Relaxed structures: Fm-3m HfN(100) on Im-3m Fe(100)

4 cells of HfN(100) on 5 of Fe(100), with [01-1] along [02-1]; the film is strained by +0.0% and +0.0% in the plane and +0.2% along its normal. The learned potential PET-MAD placed the film on the substrate, for up to three pairs of terminations. DFT then relaxed up to 6 Å on each side of the interface, with the rest of the substrate held and the rest of the film rigid, and the same atoms of each slab alone.

The interface (45 Fe, 24 Hf and 24 N atoms), relaxed in r2SCAN+rVV10:
93
Lattice="2.855 5.7099 0 -5.7099 2.855 0 0 0 38.4" pbc="T T F"
Fe 0 0 6.663
Fe -2.855 2.855 6.663
Fe 0 2.855 6.663
Fe -2.855 5.71 6.663
Fe 0 5.71 6.663
Fe -1.427 1.427 8.091
Fe -4.282 4.282 8.091
Fe -1.428 4.282 8.091
Fe 1.427 4.282 8.091
Fe -1.427 7.137 8.091
Fe 0 0 9.518
Fe -2.855 2.855 9.518
Fe 0 2.855 9.518
Fe -2.855 5.71 9.518
Fe 0 5.71 9.518
Fe -1.427 1.427 10.946
Fe -4.282 4.282 10.946
Fe -1.428 4.282 10.946
Fe 1.427 4.282 10.946
Fe -1.427 7.137 10.946
Fe 0 0 12.373
Fe -2.855 2.855 12.373
Fe 0 2.855 12.373
Fe -2.855 5.71 12.373
Fe 0 5.71 12.373
Fe -1.433 1.435 13.794
Fe -4.29 4.277 13.794
Fe -1.42 4.288 13.794
Fe 1.433 4.275 13.793
Fe -1.427 7.137 13.802
Fe -2.872 2.888 15.227
Fe 0 2.855 15.196
Fe -2.837 5.678 15.228
Fe 0.034 5.727 15.227
Fe 2.823 5.691 15.228
Fe -1.415 1.534 16.667
Fe 1.414 4.175 16.67
Fe -4.389 4.296 16.668
Fe -1.32 4.271 16.669
Fe -1.423 7.135 16.655
Fe -2.979 3.011 18.016
Fe -2.731 5.56 18.018
Fe 2.709 5.584 18.012
Fe 0.159 5.833 18.022
Fe -0.007 2.853 18.293
Hf -2.135 2.035 20.323
Hf -4.899 3.589 20.322
Hf -0.832 4.978 20.32
Hf -3.599 6.533 20.32
N -0.011 2.855 20.435
N -2.866 4.283 20.453
N 1.415 5.711 20.453
N -1.439 7.138 20.629
N -2.149 2.141 22.616
N -5.007 3.573 22.616
N -0.726 4.993 22.615
N -3.584 6.425 22.615
Hf -0.011 2.856 22.672
Hf -2.866 4.283 22.711
Hf 1.416 5.71 22.711
Hf -1.44 7.138 22.72
Hf -2.145 2.14 24.932
Hf -5.006 3.577 24.932
Hf -0.727 4.989 24.932
Hf -3.588 6.426 24.932
N -0.012 2.856 24.956
N -2.866 4.283 24.982
N 1.416 5.711 24.982
N -1.439 7.138 25.007
N -2.152 2.142 27.209
Hf -0.011 2.856 27.209
N -5.007 3.569 27.209
Hf -2.866 4.283 27.209
N -0.725 4.997 27.209
Hf 1.416 5.711 27.209
N -3.58 6.424 27.209
Hf -1.439 7.138 27.209
Hf -2.152 2.142 29.46
N -0.009 2.855 29.48
Hf -5.007 3.569 29.46
N -2.864 4.282 29.48
Hf -0.724 4.997 29.46
N 1.418 5.71 29.48
Hf -3.579 6.424 29.46
N -1.437 7.137 29.48
Hf -0.009 2.856 31.619
Hf -2.864 4.283 31.619
Hf 1.419 5.711 31.619
Hf -1.436 7.138 31.619
N -2.15 2.141 31.82
N -5.005 3.569 31.82
N -0.722 4.996 31.82
N -3.577 6.424 31.82

The strained slab of Fm-3m HfN(100) alone (24 Hf and 24 N atoms), relaxed in r2SCAN+rVV10:
48
Lattice="2.855 5.7099 0 -5.7099 2.855 0 0 0 25.6" pbc="T T F"
N -0.007 2.86 7.095
N -2.862 4.287 7.095
N 1.42 5.715 7.095
N -1.435 7.142 7.095
Hf -2.148 2.146 7.279
Hf -5.003 3.573 7.279
Hf -0.721 5.001 7.279
Hf -3.576 6.428 7.279
N -2.148 2.146 9.378
N -5.003 3.574 9.378
N -0.721 5.001 9.378
N -3.576 6.429 9.378
Hf -0.007 2.86 9.464
Hf -2.862 4.287 9.464
Hf 1.421 5.715 9.464
Hf -1.434 7.142 9.464
Hf -2.148 2.147 11.628
Hf -5.003 3.574 11.628
Hf -0.72 5.002 11.628
Hf -3.575 6.429 11.628
N -0.007 2.86 11.728
N -2.861 4.288 11.728
N 1.421 5.715 11.728
N -1.434 7.143 11.728
N -2.148 2.147 13.924
Hf -0.006 2.861 13.924
N -5.003 3.574 13.924
Hf -2.861 4.288 13.924
N -0.72 5.002 13.924
Hf 1.421 5.715 13.924
N -3.575 6.429 13.924
Hf -1.434 7.143 13.924
Hf -2.147 2.146 16.176
N -0.005 2.86 16.196
Hf -5.002 3.574 16.176
N -2.86 4.287 16.196
Hf -0.72 5.001 16.176
N 1.423 5.715 16.196
Hf -3.575 6.429 16.176
N -1.432 7.142 16.196
Hf -0.004 2.86 18.335
Hf -2.859 4.288 18.335
Hf 1.423 5.715 18.335
Hf -1.432 7.143 18.335
N -2.145 2.146 18.535
N -5 3.573 18.535
N -0.717 5.001 18.535
N -3.572 6.428 18.535
